Relaxed structures from a DFT study of SiH2F2 adsorbed on Co/Si-terminated CoSi(100)

They can include metastable forms and reference structures, such as a clean host or a free molecule. Learned potentials proposed many of the starting structures, and made any amorphous part.

A slab (Co48F2H2Si49), relaxed in rev-vdW-DF2 with the first 48 atoms held:
101
Lattice="12.4992 0 0 -3.1248 9.3744 0 0 0 25" pbc="T T F"
Co 0 2.219 6
Co 6.25 2.219 6
Co 3.125 5.344 6
Co 9.374 5.344 6
Co 0 8.469 6
Co 6.25 8.469 6
Si 0.983 0 6.055
Si 7.232 0 6.055
Si 4.107 3.125 6.055
Si 10.357 3.125 6.055
Si 0.983 6.25 6.055
Si 7.232 6.25 6.055
Si 4.687 0.58 6.874
Si 10.937 0.58 6.874
Co 2.468 1.562 6.929
Co 8.718 1.562 6.929
Si 1.562 3.704 6.874
Si 7.812 3.704 6.874
Co -0.657 4.687 6.929
Co 5.593 4.687 6.929
Si -1.562 6.829 6.874
Si 4.687 6.829 6.874
Co 2.468 7.812 6.929
Co 8.718 7.812 6.929
Co 4.687 2.468 8.21
Co 10.937 2.468 8.21
Co 1.562 5.593 8.21
Co 7.812 5.593 8.21
Co -1.562 8.718 8.21
Co 4.687 8.718 8.21
Si 0.58 1.562 8.264
Si 6.829 1.562 8.264
Si 3.704 4.687 8.264
Si 9.954 4.687 8.264
Si 0.58 7.812 8.264
Si 6.829 7.812 8.264
Co 5.344 0 9.139
Co 11.594 0 9.139
Si 3.125 0.983 9.084
Si 9.374 0.983 9.084
Co 2.219 3.125 9.139
Co 8.469 3.125 9.139
Si 0 4.107 9.084
Si 6.25 4.107 9.084
Co -0.906 6.25 9.139
Co 5.344 6.25 9.139
Si 3.125 7.232 9.084
Si 9.374 7.232 9.084
Co 0.01 2.216 10.419
Co 6.265 2.212 10.422
Co 3.14 5.342 10.421
Co 9.386 5.34 10.428
Co 0.016 8.477 10.43
Co 6.262 8.467 10.425
Si 0.986 0.003 10.495
Si 4.11 3.128 10.49
Si 10.357 3.12 10.492
Si 0.985 6.25 10.485
Si 7.232 6.249 10.495
Si 4.111 9.372 10.495
Si 4.704 0.565 11.302
Si 10.943 0.568 11.306
Co 8.74 1.536 11.316
Si 1.576 3.696 11.309
Si 7.815 3.692 11.305
Co -0.645 4.664 11.304
Co 5.608 4.66 11.306
Si -1.557 6.819 11.304
Si 4.696 6.818 11.302
Co 2.485 7.78 11.312
Co 8.733 7.787 11.313
Co 2.47 1.57 11.35
Co 4.739 2.476 12.595
Co 10.995 2.495 12.616
Co 1.598 5.589 12.593
Co 7.854 5.613 12.61
Co -1.509 8.733 12.607
Co 4.734 8.735 12.613
Si 0.612 1.537 12.826
Si 6.858 1.541 12.844
Si 9.974 4.672 12.834
Si 0.614 7.779 12.843
Si 3.729 4.653 12.857
Si 6.861 7.794 12.862
Co 8.46 3.071 13.411
Co -0.912 6.192 13.42
Co 5.329 6.192 13.402
Co 2.217 9.312 13.409
Co 8.467 9.325 13.412
Si 3.234 0.921 13.475
Si 9.478 0.947 13.476
Si 0.072 4.076 13.453
Si 6.339 4.069 13.471
Si 3.222 7.175 13.466
Si 9.47 7.198 13.472
Co 2.246 3.022 13.573
H 2.822 3.677 14.803
Si 1.692 2.521 15.715
F 0.605 1.308 15.827
H 1.062 3.602 16.523
F 2.929 1.958 16.592

A slab (Co48F2H2Si49), relaxed in rev-vdW-DF2 with the first 48 atoms held:
101
Lattice="12.4992 0 0 -3.1248 9.3744 0 0 0 25" pbc="T T F"
Co 0 2.219 6
Co 6.25 2.219 6
Co 3.125 5.344 6
Co 9.374 5.344 6
Co 0 8.469 6
Co 6.25 8.469 6
Si 0.983 0 6.055
Si 7.232 0 6.055
Si 4.107 3.125 6.055
Si 10.357 3.125 6.055
Si 0.983 6.25 6.055
Si 7.232 6.25 6.055
Si 4.687 0.58 6.874
Si 10.937 0.58 6.874
Co 2.468 1.562 6.929
Co 8.718 1.562 6.929
Si 1.562 3.704 6.874
Si 7.812 3.704 6.874
Co -0.657 4.687 6.929
Co 5.593 4.687 6.929
Si -1.562 6.829 6.874
Si 4.687 6.829 6.874
Co 2.468 7.812 6.929
Co 8.718 7.812 6.929
Co 4.687 2.468 8.21
Co 10.937 2.468 8.21
Co 1.562 5.593 8.21
Co 7.812 5.593 8.21
Co -1.562 8.718 8.21
Co 4.687 8.718 8.21
Si 0.58 1.562 8.264
Si 6.829 1.562 8.264
Si 3.704 4.687 8.264
Si 9.954 4.687 8.264
Si 0.58 7.812 8.264
Si 6.829 7.812 8.264
Co 5.344 0 9.139
Co 11.594 0 9.139
Si 3.125 0.983 9.084
Si 9.374 0.983 9.084
Co 2.219 3.125 9.139
Co 8.469 3.125 9.139
Si 0 4.107 9.084
Si 6.25 4.107 9.084
Co -0.906 6.25 9.139
Co 5.344 6.25 9.139
Si 3.125 7.232 9.084
Si 9.374 7.232 9.084
Co 0.011 2.214 10.428
Co 6.265 2.217 10.421
Co 9.386 5.342 10.425
Co 3.14 5.354 10.431
Co 0.01 8.465 10.42
Co 6.265 8.462 10.423
Si 7.235 0.004 10.49
Si 4.111 3.126 10.484
Si 10.356 3.123 10.494
Si 7.236 6.247 10.495
Si 0.985 6.253 10.497
Si -2.143 9.369 10.493
Si 4.702 0.572 11.307
Si 10.941 0.567 11.306
Co 2.48 1.54 11.301
Co 8.733 1.535 11.307
Si 1.567 3.694 11.305
Si 7.821 3.692 11.303
Co -0.641 4.661 11.311
Co 5.61 4.655 11.311
Si -1.556 6.818 11.304
Si 4.705 6.815 11.302
Co 8.741 7.785 11.317
Co 2.471 7.819 11.35
Co 4.725 2.466 12.591
Co 10.979 2.488 12.61
Co 1.615 5.607 12.611
Co 7.858 5.61 12.614
Co -1.506 8.744 12.618
Co 4.737 8.726 12.596
Si 0.6 1.547 12.835
Si 3.74 4.652 12.844
Si 0.61 7.785 12.827
Si 6.858 7.79 12.844
Si 6.855 1.528 12.865
Si 9.985 4.67 12.859
Si 3.2 0.952 13.445
Co 2.213 3.065 13.419
Co 8.456 3.068 13.402
Co -0.909 6.2 13.408
Co 5.344 6.185 13.408
Co 8.459 9.32 13.412
Si 9.463 0.945 13.471
Si 6.347 4.049 13.466
Si 0.095 4.074 13.472
Si 3.236 7.166 13.47
Si 9.478 7.195 13.476
Co 2.241 9.269 13.567
H 5.875 0.51 14.848
Si 1.642 8.693 15.681
H 0.634 7.585 15.754
F 4.056 0.527 16.492
F 2.853 8.195 16.626

A slab (Co48F2H2Si49), relaxed in rev-vdW-DF2 with the first 48 atoms held:
101
Lattice="12.4992 0 0 -3.1248 9.3744 0 0 0 25" pbc="T T F"
Co 0 2.219 6
Co 6.25 2.219 6
Co 3.125 5.344 6
Co 9.374 5.344 6
Co 0 8.469 6
Co 6.25 8.469 6
Si 0.983 0 6.055
Si 7.232 0 6.055
Si 4.107 3.125 6.055
Si 10.357 3.125 6.055
Si 0.983 6.25 6.055
Si 7.232 6.25 6.055
Si 4.687 0.58 6.874
Si 10.937 0.58 6.874
Co 2.468 1.562 6.929
Co 8.718 1.562 6.929
Si 1.562 3.704 6.874
Si 7.812 3.704 6.874
Co -0.657 4.687 6.929
Co 5.593 4.687 6.929
Si -1.562 6.829 6.874
Si 4.687 6.829 6.874
Co 2.468 7.812 6.929
Co 8.718 7.812 6.929
Co 4.687 2.468 8.21
Co 10.937 2.468 8.21
Co 1.562 5.593 8.21
Co 7.812 5.593 8.21
Co -1.562 8.718 8.21
Co 4.687 8.718 8.21
Si 0.58 1.562 8.264
Si 6.829 1.562 8.264
Si 3.704 4.687 8.264
Si 9.954 4.687 8.264
Si 0.58 7.812 8.264
Si 6.829 7.812 8.264
Co 5.344 0 9.139
Co 11.594 0 9.139
Si 3.125 0.983 9.084
Si 9.374 0.983 9.084
Co 2.219 3.125 9.139
Co 8.469 3.125 9.139
Si 0 4.107 9.084
Si 6.25 4.107 9.084
Co -0.906 6.25 9.139
Co 5.344 6.25 9.139
Si 3.125 7.232 9.084
Si 9.374 7.232 9.084
Co 0.016 2.217 10.421
Co 6.261 2.214 10.428
Co 3.136 5.342 10.425
Co 9.389 5.353 10.431
Co 0.016 8.462 10.423
Co 6.26 8.465 10.42
Si 0.986 0.004 10.49
Si 4.107 3.124 10.494
Si 10.36 3.125 10.484
Si 0.986 6.247 10.495
Si 7.235 6.253 10.496
Si 4.107 9.37 10.493
Si 4.691 0.567 11.306
Si 10.951 0.572 11.307
Co 2.484 1.535 11.307
Co 8.73 1.539 11.302
Si 1.571 3.693 11.302
Si 7.817 3.694 11.305
Co -0.639 4.655 11.312
Co 5.608 4.661 11.311
Si -1.544 6.815 11.301
Si 4.694 6.817 11.304
Co 2.491 7.785 11.317
Co 8.721 7.819 11.35
Co 4.73 2.488 12.61
Co 10.975 2.465 12.592
Co 1.609 5.61 12.614
Co 7.865 5.608 12.61
Co -1.512 8.726 12.595
Co 4.744 8.743 12.618
Si 6.849 1.547 12.835
Si 9.989 4.652 12.843
Si 0.608 7.79 12.844
Si 6.859 7.787 12.827
Si 0.605 1.528 12.865
Si 3.736 4.67 12.86
Si 9.449 0.951 13.447
Co 2.206 3.068 13.402
Co 8.462 3.065 13.419
Co -0.906 6.185 13.408
Co 5.341 6.2 13.408
Co 2.21 9.32 13.412
Si 3.214 0.945 13.47
Si 0.097 4.049 13.465
Si 6.345 4.075 13.473
Si 3.229 7.194 13.476
Si 9.486 7.166 13.467
Co 8.491 9.27 13.566
H 12.132 0.497 14.851
H 6.869 7.596 15.748
Si 7.897 8.686 15.68
F 10.347 0.522 16.517
F 9.107 8.149 16.604

A slab (Co48F2H2Si49), relaxed in rev-vdW-DF2 with the first 48 atoms held:
101
Lattice="12.4992 0 0 -3.1248 9.3744 0 0 0 25" pbc="T T F"
Co 0 2.219 6
Co 6.25 2.219 6
Co 3.125 5.344 6
Co 9.374 5.344 6
Co 0 8.469 6
Co 6.25 8.469 6
Si 0.983 0 6.055
Si 7.232 0 6.055
Si 4.107 3.125 6.055
Si 10.357 3.125 6.055
Si 0.983 6.25 6.055
Si 7.232 6.25 6.055
Si 4.687 0.58 6.874
Si 10.937 0.58 6.874
Co 2.468 1.562 6.929
Co 8.718 1.562 6.929
Si 1.562 3.704 6.874
Si 7.812 3.704 6.874
Co -0.657 4.687 6.929
Co 5.593 4.687 6.929
Si -1.562 6.829 6.874
Si 4.687 6.829 6.874
Co 2.468 7.812 6.929
Co 8.718 7.812 6.929
Co 4.687 2.468 8.21
Co 10.937 2.468 8.21
Co 1.562 5.593 8.21
Co 7.812 5.593 8.21
Co -1.562 8.718 8.21
Co 4.687 8.718 8.21
Si 0.58 1.562 8.264
Si 6.829 1.562 8.264
Si 3.704 4.687 8.264
Si 9.954 4.687 8.264
Si 0.58 7.812 8.264
Si 6.829 7.812 8.264
Co 5.344 0 9.139
Co 11.594 0 9.139
Si 3.125 0.983 9.084
Si 9.374 0.983 9.084
Co 2.219 3.125 9.139
Co 8.469 3.125 9.139
Si 0 4.107 9.084
Si 6.25 4.107 9.084
Co -0.906 6.25 9.139
Co 5.344 6.25 9.139
Si 3.125 7.232 9.084
Si 9.374 7.232 9.084
Co 0.012 2.217 10.426
Co 6.263 2.229 10.434
Co 3.131 5.338 10.42
Co 9.388 5.339 10.423
Co 0.013 8.465 10.429
Co 6.267 8.467 10.421
Si 0.983 -0.001 10.494
Si 7.235 0.001 10.483
Si 4.11 3.126 10.499
Si 10.36 3.123 10.493
Si 0.981 6.246 10.494
Si 7.233 6.254 10.492
Si 4.694 0.572 11.308
Si 10.946 0.569 11.304
Co 2.487 1.537 11.312
Co 8.737 1.533 11.31
Si 1.568 3.695 11.303
Si 7.833 3.692 11.297
Co -0.637 4.662 11.316
Si -1.559 6.818 11.307
Si 4.699 6.822 11.296
Co 2.48 7.788 11.305
Co 8.734 7.785 11.31
Co 5.591 4.693 11.355
Co 4.741 2.491 12.625
Co 10.98 2.488 12.612
Co 1.613 5.62 12.621
Co 7.856 5.601 12.597
Co -1.52 8.739 12.611
Co 4.723 8.706 12.583
Si 0.608 1.547 12.847
Si 6.871 1.515 12.841
Si 3.721 4.669 12.829
Si 9.979 4.669 12.849
Si 0.6 7.798 12.838
Si 6.862 7.779 12.859
Co 2.212 3.076 13.405
Co 8.465 3.061 13.408
Co -0.917 6.197 13.413
Co 2.216 9.311 13.421
Co 8.457 9.322 13.408
Si 3.221 0.947 13.473
Si 9.47 0.928 13.469
Si 6.365 4.034 13.46
Si 0.097 4.069 13.473
Si 3.2 7.192 13.458
Si 9.464 7.196 13.476
Co 5.359 6.185 13.558
H 5.419 5.218 14.741
Si 5.518 7.001 15.65
H 5.616 8.487 15.79
F 6.828 6.444 16.415
F 4.267 6.586 16.588

A slab (Co48F2H2Si49), relaxed in rev-vdW-DF2 with the first 48 atoms held:
101
Lattice="12.4992 0 0 -3.1248 9.3744 0 0 0 25" pbc="T T F"
Co 0 2.219 6
Co 6.25 2.219 6
Co 3.125 5.344 6
Co 9.374 5.344 6
Co 0 8.469 6
Co 6.25 8.469 6
Si 0.983 0 6.055
Si 7.232 0 6.055
Si 4.107 3.125 6.055
Si 10.357 3.125 6.055
Si 0.983 6.25 6.055
Si 7.232 6.25 6.055
Si 4.687 0.58 6.874
Si 10.937 0.58 6.874
Co 2.468 1.562 6.929
Co 8.718 1.562 6.929
Si 1.562 3.704 6.874
Si 7.812 3.704 6.874
Co -0.657 4.687 6.929
Co 5.593 4.687 6.929
Si -1.562 6.829 6.874
Si 4.687 6.829 6.874
Co 2.468 7.812 6.929
Co 8.718 7.812 6.929
Co 4.687 2.468 8.21
Co 10.937 2.468 8.21
Co 1.562 5.593 8.21
Co 7.812 5.593 8.21
Co -1.562 8.718 8.21
Co 4.687 8.718 8.21
Si 0.58 1.562 8.264
Si 6.829 1.562 8.264
Si 3.704 4.687 8.264
Si 9.954 4.687 8.264
Si 0.58 7.812 8.264
Si 6.829 7.812 8.264
Co 5.344 0 9.139
Co 11.594 0 9.139
Si 3.125 0.983 9.084
Si 9.374 0.983 9.084
Co 2.219 3.125 9.139
Co 8.469 3.125 9.139
Si 0 4.107 9.084
Si 6.25 4.107 9.084
Co -0.906 6.25 9.139
Co 5.344 6.25 9.139
Si 3.125 7.232 9.084
Si 9.374 7.232 9.084
Co 0.01 2.215 10.427
Co 6.264 2.216 10.425
Co 9.387 5.344 10.426
Co 3.138 5.352 10.431
Co 0.012 8.465 10.418
Co 6.264 8.463 10.425
Si 7.234 0.004 10.487
Si 4.11 3.125 10.485
Si 10.356 3.125 10.492
Si 0.985 6.252 10.498
Si 7.235 6.25 10.496
Si -2.141 9.368 10.495
Si 4.705 0.568 11.312
Si 10.941 0.569 11.302
Co 2.477 1.541 11.297
Co 8.73 1.537 11.307
Si 1.567 3.696 11.304
Si 7.819 3.696 11.302
Co -0.64 4.663 11.311
Co 5.609 4.656 11.312
Si -1.553 6.822 11.303
Si 4.701 6.814 11.304
Co 2.469 7.813 11.349
Co 8.746 7.788 11.317
Co 4.72 2.462 12.597
Co 10.979 2.492 12.607
Co 1.613 5.606 12.617
Co 7.857 5.613 12.611
Co -1.487 8.748 12.631
Co 4.725 8.729 12.589
Si 0.597 1.553 12.833
Si 3.742 4.653 12.849
Si 0.623 7.774 12.845
Si 6.855 7.796 12.844
Si 6.847 1.535 12.857
Si 9.983 4.672 12.853
Si 3.187 0.964 13.438
Co 2.208 3.072 13.418
Co 8.455 3.071 13.401
Co -0.91 6.202 13.404
Co 5.343 6.187 13.409
Co 8.459 9.324 13.409
Si 9.469 0.95 13.461
Si 0.091 4.071 13.473
Si 6.346 4.056 13.47
Si 3.237 7.154 13.484
Si 9.478 7.197 13.473
Co 2.282 9.246 13.576
H 1.442 9.222 14.821
Si 6.218 0.15 15.674
F 4.707 9.365 15.81
H 5.938 1.496 16.253
F 2.573 8.438 16.753
